Relaxed structures: Pmmn Cu3Sn(001) on I4mm Pb2ZrTiO6(100) [perovskite (110)]

2 cells of Cu3Sn(001) on 1 of Pb2ZrTiO6(100), with [010] along [010]; the film is strained by +4.1% and −3.2% in the plane and −0.3% along its normal. The learned potential PET-MAD placed the film on the substrate, for up to three pairs of terminations. DFT then relaxed up to 6 Å on each side of the interface, with the rest of the substrate held and the rest of the film rigid, and the same atoms of each slab alone.

The interface (36 Cu, 42 O, 14 Pb, 12 Sn, 7 Ti and 7 Zr atoms), relaxed in r2SCAN+rVV10:
118
Lattice="5.683 0 0 0 8.287 0 0 0 48" pbc="T T F"
O 4.354 2.398 7.111
O 1.814 6.647 7.151
Pb 3.121 4.222 7.834
Pb 2.779 0.2 8.11
O 5.481 4.531 8.242
O 0.293 0.46 8.341
Zr 0.247 6.495 8.286
Ti 5.592 2.329 8.377
O 1.728 2.713 9.226
O 4.044 6.805 9.489
O 4.578 2.457 9.87
O 1.276 6.538 9.924
O 2.655 0.429 10.945
Zr 2.811 2.402 10.978
Ti 2.923 6.496 10.974
Pb 0.16 0.108 11.122
O 3.03 4.661 11.051
Pb 5.585 4.305 11.175
O 1.462 6.78 12.426
O 4.221 6.78 12.426
O 1.379 2.637 12.509
O 4.304 2.637 12.509
Pb 2.841 0.069 13.889
O 0 0.53 13.889
Ti 0 2.364 13.889
Pb 2.841 4.212 13.889
O 0 4.537 13.889
Zr 0 6.49 13.889
O 1.379 2.637 15.268
O 4.304 2.637 15.268
O 1.462 6.78 15.351
O 4.221 6.78 15.351
Pb 0 0.069 16.73
O 2.841 0.393 16.73
Zr 2.841 2.346 16.73
Pb 0 4.212 16.73
O 2.841 4.674 16.73
Ti 2.841 6.507 16.73
O 1.462 6.78 18.109
O 4.221 6.78 18.109
O 1.379 2.637 18.192
O 4.304 2.637 18.192
Pb 2.841 0.069 19.572
O 0 0.53 19.572
Ti 0 2.364 19.572
Pb 2.841 4.212 19.572
O 0 4.537 19.572
Zr 0 6.49 19.572
O 4.097 6.761 20.907
O 1.379 2.637 20.951
O 4.304 2.637 20.951
O 1.359 6.751 21.137
Pb 0.121 4.347 22.191
Pb 5.585 0.116 22.358
O 2.719 4.648 22.356
O 2.953 0.409 22.486
Zr 2.866 2.39 22.474
Ti 2.822 6.478 22.465
O 1.031 2.469 23.523
O 4.448 6.58 23.511
O 1.671 6.724 23.992
O 3.884 2.58 24.256
O 5.409 0.463 25.044
Ti 0.01 2.345 24.971
Zr 5.613 6.415 25.129
O 5.515 4.424 25.25
Pb 2.963 0.215 25.37
Pb 3.088 4.357 25.984
O 1.318 2.375 26.286
O 4.014 6.628 26.364
Sn 1.145 6.644 28.07
Sn 1.069 2.418 28.288
Cu 3.965 6.62 28.365
Cu 3.96 2.49 28.592
Cu 2.586 0.404 29.099
Cu 5.299 0.392 29.109
Cu 2.558 4.51 29.052
Cu 5.342 4.529 29.066
Cu 2.447 6.591 30.446
Cu 5.47 6.593 30.443
Cu 2.479 2.452 30.637
Cu 5.396 2.453 30.684
Cu 1.113 4.535 31.234
Cu 1.109 0.367 31.268
Sn 3.942 0.334 31.434
Sn 3.944 4.562 31.41
Sn 1.111 6.59 32.943
Sn 1.119 2.452 32.994
Cu 3.956 2.451 33.207
Cu 3.953 6.583 33.222
Cu 2.567 0.375 33.835
Cu 5.342 0.376 33.835
Cu 2.567 4.518 33.835
Cu 5.342 4.52 33.835
Cu 2.501 2.448 35.331
Cu 5.411 2.446 35.331
Cu 2.501 6.591 35.331
Cu 5.411 6.589 35.331
Cu 1.113 0.375 35.998
Cu 1.113 4.518 35.998
Sn 3.955 0.375 36.18
Sn 3.955 4.519 36.18
Sn 1.112 2.446 37.722
Sn 1.112 6.59 37.722
Cu 3.952 2.446 37.938
Cu 3.952 6.589 37.938
Cu 2.618 0.374 38.539
Cu 5.288 0.375 38.542
Cu 2.618 4.517 38.539
Cu 5.288 4.518 38.542
Cu 2.502 2.445 40.067
Cu 5.403 2.446 40.069
Cu 2.502 6.589 40.067
Cu 5.403 6.59 40.069
Cu 1.112 0.373 40.522
Cu 1.112 4.516 40.522
Sn 3.95 0.376 40.98
Sn 3.95 4.52 40.98

The strained slab of Pmmn Cu3Sn(001) alone (36 Cu and 12 Sn atoms), relaxed in r2SCAN+rVV10:
48
Lattice="5.683 0 0 0 8.287 0 0 0 25.92" pbc="T T F"
Sn 1.095 2.436 6.443
Sn 1.095 6.581 6.438
Cu 3.937 2.438 7.037
Cu 3.937 6.58 7.037
Cu 2.501 0.365 7.487
Cu 5.373 0.365 7.487
Cu 2.498 4.509 7.487
Cu 5.375 4.509 7.487
Cu 2.39 2.437 8.957
Cu 5.483 2.437 8.958
Cu 2.388 6.58 8.954
Cu 5.485 6.58 8.955
Cu 1.095 0.365 9.648
Cu 1.095 4.508 9.65
Sn 3.937 0.364 9.782
Sn 3.937 4.51 9.781
Sn 1.097 2.437 11.372
Sn 1.097 6.581 11.372
Cu 3.939 2.437 11.539
Cu 3.939 6.58 11.541
Cu 2.551 0.365 12.195
Cu 5.325 0.366 12.195
Cu 2.551 4.508 12.195
Cu 5.325 4.51 12.195
Cu 2.484 2.438 13.69
Cu 5.394 2.436 13.691
Cu 2.484 6.581 13.69
Cu 5.394 6.579 13.691
Cu 1.097 0.365 14.358
Cu 1.097 4.508 14.358
Sn 3.938 0.365 14.539
Sn 3.938 4.509 14.539
Sn 1.096 2.436 16.081
Sn 1.096 6.579 16.081
Cu 3.936 2.436 16.298
Cu 3.936 6.579 16.298
Cu 2.602 0.364 16.899
Cu 5.271 0.365 16.901
Cu 2.602 4.507 16.899
Cu 5.271 4.508 16.901
Cu 2.485 2.435 18.426
Cu 5.387 2.436 18.429
Cu 2.485 6.579 18.426
Cu 5.387 6.58 18.429
Cu 1.096 0.363 18.881
Cu 1.096 4.506 18.881
Sn 3.934 0.366 19.34
Sn 3.934 4.51 19.34
